Relaxed structures from a DFT study of Cl2 adsorbed on Ge(100)-(2×1), with one Cl on each dimer atom

They can include metastable forms and reference structures, such as a clean host or a free molecule. Learned potentials proposed many of the starting structures, and made any amorphous part.

A slab (Cl10Ge56H16), relaxed in r2SCAN+rVV10 with the first 32 atoms held:
82
Lattice="11.3135 0 0 0 11.3135 0 0 0 28" pbc="T T F"
H 3.676 0.848 5.005
H 9.331 0.846 5
H 4.809 1.98 5.005
H 10.467 1.982 5
H 0.846 3.675 5
H 6.505 3.676 5.005
H 1.982 4.811 5
H 7.637 4.809 5.005
H 3.675 6.503 5
H 9.333 6.505 5.005
H 4.811 7.639 5
H 10.465 7.637 5.005
H 0.848 9.333 5.005
H 6.503 9.331 5
H 1.98 10.465 5.005
H 7.639 10.467 5
Ge 2.828 0 5.937
Ge 8.485 0 5.937
Ge 0 2.828 5.937
Ge 5.657 2.828 5.937
Ge 2.828 5.657 5.937
Ge 8.485 5.657 5.937
Ge 0 8.485 5.937
Ge 5.657 8.485 5.937
Ge 1.414 1.414 7.351
Ge 7.071 1.414 7.351
Ge 4.243 4.243 7.351
Ge 9.899 4.243 7.351
Ge 1.414 7.071 7.351
Ge 7.071 7.071 7.351
Ge 4.243 9.899 7.351
Ge 9.899 9.899 7.351
Ge 11.294 0.02 8.758
Ge 2.81 2.847 8.757
Ge 8.505 2.809 8.756
Ge 0.019 5.636 8.758
Ge 5.638 5.676 8.758
Ge 2.848 8.467 8.757
Ge 8.465 8.505 8.757
Ge 5.676 11.294 8.758
Ge 4.242 1.413 10.095
Ge 7.073 4.242 10.092
Ge 9.897 7.07 10.091
Ge 1.415 9.9 10.093
Ge 9.898 1.414 10.243
Ge 1.414 4.239 10.242
Ge 4.243 7.073 10.242
Ge 7.072 9.899 10.244
Ge 2.827 0 11.471
Ge 5.66 2.827 11.465
Ge 8.485 5.656 11.467
Ge 11.311 8.485 11.462
Ge 8.485 0.001 11.7
Ge -0.001 2.826 11.699
Ge 2.829 5.656 11.691
Ge 5.657 8.487 11.698
Ge 1.478 1.351 13.015
Ge 7.005 1.476 13.014
Ge 4.309 4.182 13
Ge 9.836 4.305 13.009
Ge 7.134 7.008 13.009
Ge 1.347 7.131 12.998
Ge 9.966 9.835 13.009
Ge 4.182 9.966 13.012
Ge 5.128 0.528 14.273
Ge 3.35 2.319 14.259
Ge 7.963 3.35 14.261
Ge 6.18 5.134 14.262
Ge 10.792 6.179 14.262
Ge 9.008 7.962 14.261
Ge 2.317 8.988 14.259
Ge 0.533 10.779 14.266
Cl 2.858 8.384 16.248
Cl 5.633 0.009 16.296
Cl 8.484 2.829 16.282
Cl 2.82 2.904 16.256
Cl 5.67 5.649 16.286
Cl 11.305 5.663 16.284
Cl 8.485 8.486 16.28
Cl 11.274 11.304 16.284
Cl 2.338 11.281 18.344
Cl 3.903 11.25 19.587

A slab (Cl10Ge56H16), relaxed in r2SCAN+rVV10 with the first 32 atoms held:
82
Lattice="11.3135 0 0 0 11.3135 0 0 0 28" pbc="T T F"
H 3.676 0.848 5.005
H 9.331 0.846 5
H 4.809 1.98 5.005
H 10.467 1.982 5
H 0.846 3.675 5
H 6.505 3.676 5.005
H 1.982 4.811 5
H 7.637 4.809 5.005
H 3.675 6.503 5
H 9.333 6.505 5.005
H 4.811 7.639 5
H 10.465 7.637 5.005
H 0.848 9.333 5.005
H 6.503 9.331 5
H 1.98 10.465 5.005
H 7.639 10.467 5
Ge 2.828 0 5.937
Ge 8.485 0 5.937
Ge 0 2.828 5.937
Ge 5.657 2.828 5.937
Ge 2.828 5.657 5.937
Ge 8.485 5.657 5.937
Ge 0 8.485 5.937
Ge 5.657 8.485 5.937
Ge 1.414 1.414 7.351
Ge 7.071 1.414 7.351
Ge 4.243 4.243 7.351
Ge 9.899 4.243 7.351
Ge 1.414 7.071 7.351
Ge 7.071 7.071 7.351
Ge 4.243 9.899 7.351
Ge 9.899 9.899 7.351
Ge 11.294 0.019 8.757
Ge 2.809 2.848 8.757
Ge 8.504 2.809 8.757
Ge 0.019 5.638 8.757
Ge 5.638 5.676 8.758
Ge 2.848 8.466 8.757
Ge 8.466 8.505 8.758
Ge 5.676 11.294 8.757
Ge 4.242 1.414 10.093
Ge 7.071 4.243 10.093
Ge 9.899 7.071 10.094
Ge 1.414 9.899 10.093
Ge 9.899 1.414 10.242
Ge 1.414 4.242 10.242
Ge 4.242 7.071 10.242
Ge 7.071 9.9 10.242
Ge 2.828 0 11.467
Ge 5.656 2.829 11.467
Ge 8.485 5.657 11.467
Ge -0.001 8.486 11.468
Ge 8.486 -0.001 11.697
Ge -0.001 2.828 11.696
Ge 2.828 5.657 11.695
Ge 5.657 8.486 11.696
Ge 1.476 1.351 13.008
Ge 7.008 1.477 13.009
Ge 4.304 4.181 13.008
Ge 9.837 4.306 13.008
Ge 7.134 7.009 13.008
Ge 1.351 7.134 13.008
Ge 9.963 9.836 13.011
Ge 4.179 9.962 13.008
Ge 5.131 0.525 14.258
Ge 3.348 2.308 14.261
Ge 7.96 3.354 14.258
Ge 6.177 5.137 14.261
Ge 10.792 6.179 14.261
Ge 9.008 7.961 14.263
Ge 2.306 9.007 14.261
Ge 0.523 10.791 14.264
Cl 5.648 0.001 16.282
Cl 2.83 2.826 16.282
Cl 8.485 2.836 16.281
Cl 5.659 5.654 16.282
Cl 11.312 5.657 16.281
Cl 2.828 8.487 16.282
Cl 8.494 8.478 16.285
Cl 0.006 11.304 16.285
Cl 8.363 0.114 18.442
Cl 9.573 10.222 19.467

A slab (Cl10Ge56H16), relaxed in r2SCAN+rVV10 with the first 32 atoms held:
82
Lattice="11.3135 0 0 0 11.3135 0 0 0 28" pbc="T T F"
H 3.676 0.848 5.005
H 9.331 0.846 5
H 4.809 1.98 5.005
H 10.467 1.982 5
H 0.846 3.675 5
H 6.505 3.676 5.005
H 1.982 4.811 5
H 7.637 4.809 5.005
H 3.675 6.503 5
H 9.333 6.505 5.005
H 4.811 7.639 5
H 10.465 7.637 5.005
H 0.848 9.333 5.005
H 6.503 9.331 5
H 1.98 10.465 5.005
H 7.639 10.467 5
Ge 2.828 0 5.937
Ge 8.485 0 5.937
Ge 0 2.828 5.937
Ge 5.657 2.828 5.937
Ge 2.828 5.657 5.937
Ge 8.485 5.657 5.937
Ge 0 8.485 5.937
Ge 5.657 8.485 5.937
Ge 1.414 1.414 7.351
Ge 7.071 1.414 7.351
Ge 4.243 4.243 7.351
Ge 9.899 4.243 7.351
Ge 1.414 7.071 7.351
Ge 7.071 7.071 7.351
Ge 4.243 9.899 7.351
Ge 9.899 9.899 7.351
Ge 11.294 0.019 8.757
Ge 2.809 2.848 8.757
Ge 8.505 2.809 8.757
Ge 0.019 5.638 8.758
Ge 5.638 5.676 8.758
Ge 2.848 8.465 8.758
Ge 8.466 8.504 8.757
Ge 5.676 11.294 8.758
Ge 4.243 1.415 10.094
Ge 7.072 4.242 10.093
Ge 9.899 7.071 10.094
Ge 1.414 9.899 10.093
Ge 9.9 1.414 10.242
Ge 1.415 4.243 10.243
Ge 4.242 7.069 10.242
Ge 7.071 9.899 10.242
Ge 2.829 0 11.466
Ge 5.658 2.829 11.469
Ge 8.486 5.655 11.468
Ge 0.001 8.485 11.467
Ge 8.486 -0.001 11.695
Ge 0 2.828 11.696
Ge 2.828 5.657 11.698
Ge 5.656 8.484 11.696
Ge 1.475 1.349 13.008
Ge 7.009 1.475 13.008
Ge 4.302 4.176 13.011
Ge 9.837 4.305 13.01
Ge 7.134 7.007 13.008
Ge 1.351 7.134 13.011
Ge 9.962 9.835 13.008
Ge 4.178 9.96 13.008
Ge 5.136 0.517 14.261
Ge 3.351 2.298 14.26
Ge 7.965 3.347 14.262
Ge 6.181 5.13 14.259
Ge 10.791 6.178 14.264
Ge 9.007 7.962 14.261
Ge 2.305 9.008 14.264
Ge 0.521 10.79 14.262
Cl 0.002 0 16.281
Cl 2.839 2.823 16.282
Cl 8.484 2.831 16.284
Cl 5.685 5.67 16.286
Cl 11.305 5.67 16.288
Cl 2.824 8.487 16.282
Cl 8.489 8.487 16.281
Cl 5.655 11.311 16.281
Cl 3.039 5.589 18.438
Cl 1.632 6.513 19.503

A slab (Cl10Ge56H16), relaxed in r2SCAN+rVV10 with the first 32 atoms held:
82
Lattice="11.3135 0 0 0 11.3135 0 0 0 28" pbc="T T F"
H 3.676 0.848 5.005
H 9.331 0.846 5
H 4.809 1.98 5.005
H 10.467 1.982 5
H 0.846 3.675 5
H 6.505 3.676 5.005
H 1.982 4.811 5
H 7.637 4.809 5.005
H 3.675 6.503 5
H 9.333 6.505 5.005
H 4.811 7.639 5
H 10.465 7.637 5.005
H 0.848 9.333 5.005
H 6.503 9.331 5
H 1.98 10.465 5.005
H 7.639 10.467 5
Ge 2.828 0 5.937
Ge 8.485 0 5.937
Ge 0 2.828 5.937
Ge 5.657 2.828 5.937
Ge 2.828 5.657 5.937
Ge 8.485 5.657 5.937
Ge 0 8.485 5.937
Ge 5.657 8.485 5.937
Ge 1.414 1.414 7.351
Ge 7.071 1.414 7.351
Ge 4.243 4.243 7.351
Ge 9.899 4.243 7.351
Ge 1.414 7.071 7.351
Ge 7.071 7.071 7.351
Ge 4.243 9.899 7.351
Ge 9.899 9.899 7.351
Ge 11.294 0.019 8.757
Ge 2.809 2.848 8.757
Ge 8.504 2.809 8.757
Ge 0.019 5.638 8.757
Ge 5.638 5.676 8.757
Ge 2.848 8.466 8.757
Ge 8.466 8.505 8.757
Ge 5.676 11.294 8.757
Ge 4.243 1.415 10.093
Ge 7.071 4.243 10.093
Ge 9.9 7.071 10.093
Ge 1.415 9.9 10.093
Ge 9.899 1.414 10.242
Ge 1.414 4.242 10.242
Ge 4.243 7.071 10.242
Ge 7.072 9.9 10.242
Ge 2.829 0 11.466
Ge 5.657 2.828 11.468
Ge 8.486 5.657 11.466
Ge 0 8.485 11.467
Ge 8.485 0.001 11.697
Ge 0 2.828 11.695
Ge 2.829 5.656 11.695
Ge 5.657 8.486 11.695
Ge 1.478 1.352 13.007
Ge 7.008 1.478 13.011
Ge 4.306 4.18 13.008
Ge 9.836 4.306 13.007
Ge 7.134 7.009 13.008
Ge 1.352 7.133 13.007
Ge 9.963 9.837 13.009
Ge 4.181 9.963 13.008
Ge 5.133 0.523 14.263
Ge 3.351 2.307 14.261
Ge 7.963 3.354 14.262
Ge 6.179 5.136 14.26
Ge 10.793 6.177 14.26
Ge 9.01 7.961 14.259
Ge 2.309 9.005 14.26
Ge 0.527 10.789 14.258
Cl 0.012 0 16.282
Cl 5.651 0.009 16.284
Cl 2.829 2.827 16.281
Cl 8.48 2.842 16.283
Cl 5.66 5.656 16.281
Cl 11.312 5.659 16.282
Cl 2.826 8.488 16.282
Cl 8.487 8.48 16.282
Cl 8.613 11.226 18.433
Cl 7.421 1.15 19.441

A slab (Cl10Ge56H16), relaxed in r2SCAN+rVV10 with the first 32 atoms held:
82
Lattice="11.3135 0 0 0 11.3135 0 0 0 28" pbc="T T F"
H 3.676 0.848 5.005
H 9.331 0.846 5
H 4.809 1.98 5.005
H 10.467 1.982 5
H 0.846 3.675 5
H 6.505 3.676 5.005
H 1.982 4.811 5
H 7.637 4.809 5.005
H 3.675 6.503 5
H 9.333 6.505 5.005
H 4.811 7.639 5
H 10.465 7.637 5.005
H 0.848 9.333 5.005
H 6.503 9.331 5
H 1.98 10.465 5.005
H 7.639 10.467 5
Ge 2.828 0 5.937
Ge 8.485 0 5.937
Ge 0 2.828 5.937
Ge 5.657 2.828 5.937
Ge 2.828 5.657 5.937
Ge 8.485 5.657 5.937
Ge 0 8.485 5.937
Ge 5.657 8.485 5.937
Ge 1.414 1.414 7.351
Ge 7.071 1.414 7.351
Ge 4.243 4.243 7.351
Ge 9.899 4.243 7.351
Ge 1.414 7.071 7.351
Ge 7.071 7.071 7.351
Ge 4.243 9.899 7.351
Ge 9.899 9.899 7.351
Ge 2.84 2.826 8.732
Ge 11.283 5.659 8.729
Ge 11.293 0.024 8.752
Ge 8.498 2.814 8.769
Ge 5.648 5.676 8.765
Ge 2.87 8.456 8.755
Ge 8.457 8.503 8.757
Ge 5.677 11.298 8.806
Ge 1.36 4.198 10.089
Ge 7.104 4.283 10.129
Ge 9.876 7.086 10.116
Ge 1.446 9.915 10.058
Ge 9.88 1.399 10.243
Ge 4.281 1.485 10.17
Ge 4.254 7.051 10.26
Ge 7.054 9.827 10.29
Ge 0.001 8.537 11.417
Ge 2.671 5.639 11.508
Ge 2.878 11.291 11.456
Ge 0.075 2.788 11.62
Ge 5.685 2.971 11.597
Ge 8.524 5.646 11.558
Ge 8.451 11.298 11.692
Ge 5.696 8.362 11.826
Ge 1.354 7.164 12.902
Ge 1.48 1.286 12.975
Ge 7.021 1.493 13.032
Ge 3.972 4.216 12.982
Ge 10.033 4.304 12.956
Ge 9.973 9.847 12.977
Ge 4.239 9.964 13.017
Ge 7.193 6.85 13.266
Ge 8.422 3.06 14.248
Ge 2.348 8.986 14.186
Ge 5.138 0.553 14.306
Ge 3.268 2.261 14.305
Cl 4.213 6 14.316
Ge 10.906 6.207 14.278
Ge 9.094 8.005 14.304
Ge 0.554 10.728 14.256
Ge 7.124 4.955 15.079
Cl 9.324 2.077 15.933
Cl 5.606 3.868 16.207
Cl 0.423 5.634 16.174
Cl 2.862 8.488 16.216
Cl 8.605 8.995 16.159
Cl 5.614 0.031 16.333
Cl 2.508 2.656 16.27
Cl 0.296 11.045 16.364
Cl 8.294 5.726 16.719

A slab (Cl10Ge56H16), relaxed in r2SCAN+rVV10 with the first 32 atoms held:
82
Lattice="11.3135 0 0 0 11.3135 0 0 0 28" pbc="T T F"
H 3.676 0.848 5.005
H 9.331 0.846 5
H 4.809 1.98 5.005
H 10.467 1.982 5
H 0.846 3.675 5
H 6.505 3.676 5.005
H 1.982 4.811 5
H 7.637 4.809 5.005
H 3.675 6.503 5
H 9.333 6.505 5.005
H 4.811 7.639 5
H 10.465 7.637 5.005
H 0.848 9.333 5.005
H 6.503 9.331 5
H 1.98 10.465 5.005
H 7.639 10.467 5
Ge 2.828 0 5.937
Ge 8.485 0 5.937
Ge 0 2.828 5.937
Ge 5.657 2.828 5.937
Ge 2.828 5.657 5.937
Ge 8.485 5.657 5.937
Ge 0 8.485 5.937
Ge 5.657 8.485 5.937
Ge 1.414 1.414 7.351
Ge 7.071 1.414 7.351
Ge 4.243 4.243 7.351
Ge 9.899 4.243 7.351
Ge 1.414 7.071 7.351
Ge 7.071 7.071 7.351
Ge 4.243 9.899 7.351
Ge 9.899 9.899 7.351
Ge 0.01 0.002 8.74
Ge 8.474 2.827 8.74
Ge 2.814 2.854 8.756
Ge 0.021 5.639 8.755
Ge 5.634 5.684 8.778
Ge 2.851 8.457 8.777
Ge 8.464 8.502 8.755
Ge 5.671 11.288 8.756
Ge 4.243 1.415 10.093
Ge 9.899 1.415 10.137
Ge 7.062 4.249 10.127
Ge 9.899 7.071 10.087
Ge 1.423 9.892 10.124
Ge 1.435 4.261 10.239
Ge 7.049 9.881 10.239
Ge 4.242 7.07 10.296
Ge 2.799 0.062 11.492
Ge 5.686 2.766 11.497
Ge 8.463 5.705 11.483
Ge 0.023 8.437 11.481
Ge 11.23 2.873 11.58
Ge 8.566 11.27 11.579
Ge 2.87 5.599 11.772
Ge 5.613 8.543 11.771
Ge 1.251 1.343 12.896
Ge 7.233 1.482 12.903
Ge 9.883 4.377 12.972
Ge 9.916 9.766 12.968
Ge 4.342 4.033 13.096
Ge 7.071 6.999 13.061
Ge 1.411 7.143 13.06
Ge 4.14 10.11 13.092
Ge 8.094 3.363 14.241
Ge 0.392 10.779 14.238
Ge 2.742 2.559 14.345
Ge 6.217 5.054 14.315
Ge 10.812 6.23 14.281
Ge 8.983 7.919 14.278
Ge 2.267 9.088 14.313
Ge 5.734 0.269 14.35
Cl 1.841 4.078 15.548
Cl 6.594 10.054 15.572
Cl 2.822 0.905 15.822
Cl 5.662 1.929 15.823
Cl 8.887 2.913 16.187
Cl 10.913 11.233 16.184
Cl 5.732 5.579 16.343
Cl 2.753 8.565 16.34
Cl 11.058 5.986 16.41
Cl 8.742 8.181 16.404

A slab (Cl10Ge56H16), relaxed in r2SCAN+rVV10 with the first 32 atoms held:
82
Lattice="11.3135 0 0 0 11.3135 0 0 0 28" pbc="T T F"
H 3.676 0.848 5.005
H 9.331 0.846 5
H 4.809 1.98 5.005
H 10.467 1.982 5
H 0.846 3.675 5
H 6.505 3.676 5.005
H 1.982 4.811 5
H 7.637 4.809 5.005
H 3.675 6.503 5
H 9.333 6.505 5.005
H 4.811 7.639 5
H 10.465 7.637 5.005
H 0.848 9.333 5.005
H 6.503 9.331 5
H 1.98 10.465 5.005
H 7.639 10.467 5
Ge 2.828 0 5.937
Ge 8.485 0 5.937
Ge 0 2.828 5.937
Ge 5.657 2.828 5.937
Ge 2.828 5.657 5.937
Ge 8.485 5.657 5.937
Ge 0 8.485 5.937
Ge 5.657 8.485 5.937
Ge 1.414 1.414 7.351
Ge 7.071 1.414 7.351
Ge 4.243 4.243 7.351
Ge 9.899 4.243 7.351
Ge 1.414 7.071 7.351
Ge 7.071 7.071 7.351
Ge 4.243 9.899 7.351
Ge 9.899 9.899 7.351
Ge 11.303 0.015 8.744
Ge 2.819 2.841 8.752
Ge 8.469 2.833 8.77
Ge 0.023 5.641 8.76
Ge 5.658 5.654 8.76
Ge 2.847 8.467 8.754
Ge 8.473 8.491 8.757
Ge 5.675 11.296 8.76
Ge 4.289 1.462 10.102
Ge 9.905 7.067 10.108
Ge 1.405 9.892 10.095
Ge 9.895 1.418 10.19
Ge 7.015 4.212 10.177
Ge 1.448 4.258 10.234
Ge 4.25 7.052 10.21
Ge 7.065 9.879 10.232
Ge 2.863 0.014 11.41
Ge 8.486 5.652 11.487
Ge 11.311 8.489 11.491
Ge 11.304 2.843 11.628
Ge 5.446 2.973 11.63
Ge 8.493 11.312 11.635
Ge 2.825 5.714 11.708
Ge 5.663 8.429 11.686
Ge 7.037 1.558 12.842
Ge 1.416 1.297 12.893
Ge 4.114 9.889 12.937
Ge 9.885 4.303 13.004
Ge 9.925 9.845 12.991
Ge 7.152 6.993 13.064
Ge 1.369 7.169 13.067
Ge 4.159 4.558 13.455
Ge 5.617 0.068 14.118
Ge 8.054 3.273 14.24
Ge 0.458 10.816 14.238
Ge 2.778 2.719 14.306
Ge 10.806 6.187 14.269
Ge 9.046 7.958 14.28
Ge 2.253 9.086 14.313
Ge 6.361 5.1 14.415
Cl 3.224 5.972 15.121
Cl 4.297 1.38 15.538
Cl 6.637 10.337 15.671
Cl 1.563 3.116 16.012
Cl 11.216 0.011 16.247
Cl 8.559 2.571 16.209
Cl 11.132 5.825 16.358
Cl 8.87 8.324 16.397
Cl 2.809 8.998 16.388
Cl 6.325 5.59 16.507

A slab (Cl8Ge56H16), relaxed in r2SCAN+rVV10 with the first 32 atoms held:
80
Lattice="11.3135 0 0 0 11.3135 0 0 0 28" pbc="T T F"
H 3.676 0.848 5.005
H 9.331 0.846 5
H 4.809 1.98 5.005
H 10.467 1.982 5
H 0.846 3.675 5
H 6.505 3.676 5.005
H 1.982 4.811 5
H 7.637 4.809 5.005
H 3.675 6.503 5
H 9.333 6.505 5.005
H 4.811 7.639 5
H 10.465 7.637 5.005
H 0.848 9.333 5.005
H 6.503 9.331 5
H 1.98 10.465 5.005
H 7.639 10.467 5
Ge 2.828 0 5.937
Ge 8.485 0 5.937
Ge 0 2.828 5.937
Ge 5.657 2.828 5.937
Ge 2.828 5.657 5.937
Ge 8.485 5.657 5.937
Ge 0 8.485 5.937
Ge 5.657 8.485 5.937
Ge 1.414 1.414 7.351
Ge 7.071 1.414 7.351
Ge 4.243 4.243 7.351
Ge 9.899 4.243 7.351
Ge 1.414 7.071 7.351
Ge 7.071 7.071 7.351
Ge 4.243 9.899 7.351
Ge 9.899 9.899 7.351
Ge 11.303 0.012 8.75
Ge 5.645 5.668 8.75
Ge 8.491 2.814 8.768
Ge 2.801 2.856 8.754
Ge 0.017 5.64 8.759
Ge 2.843 8.48 8.769
Ge 8.471 8.5 8.758
Ge 5.684 11.287 8.752
Ge 4.245 1.412 10.065
Ge 7.045 4.237 10.124
Ge 9.899 7.072 10.105
Ge 1.42 9.926 10.125
Ge 9.909 1.403 10.216
Ge 1.409 4.249 10.245
Ge 4.255 7.063 10.217
Ge 7.078 9.893 10.242
Ge 2.834 0.07 11.49
Ge 5.59 2.823 11.489
Ge 8.472 5.661 11.481
Ge 11.309 8.499 11.482
Ge 0.012 2.785 11.675
Ge 2.873 5.646 11.674
Ge 5.681 8.451 11.684
Ge 8.521 11.291 11.683
Ge 7.071 1.526 12.937
Ge 4.134 9.903 12.939
Ge 9.843 4.27 12.966
Ge 1.39 7.13 12.964
Ge 1.57 1.47 13.065
Ge 4.193 4.09 13.062
Ge 7.143 7 13.067
Ge 9.974 9.832 13.068
Ge 5.566 0.095 14.196
Ge 6.108 5.107 14.232
Ge 10.856 6.119 14.184
Ge 0.553 10.869 14.235
Ge 7.956 3.384 14.259
Ge 9.083 7.892 14.311
Ge 2.275 9.019 14.259
Ge 2.631 3.035 14.744
Cl 4.288 1.378 15.608
Cl 6.678 10.293 15.656
Cl 0.138 5.527 16.178
Cl 0.087 0.059 16.285
Cl 8.433 2.773 16.269
Cl 5.595 5.571 16.281
Cl 2.882 8.538 16.269
Cl 8.868 8.097 16.449
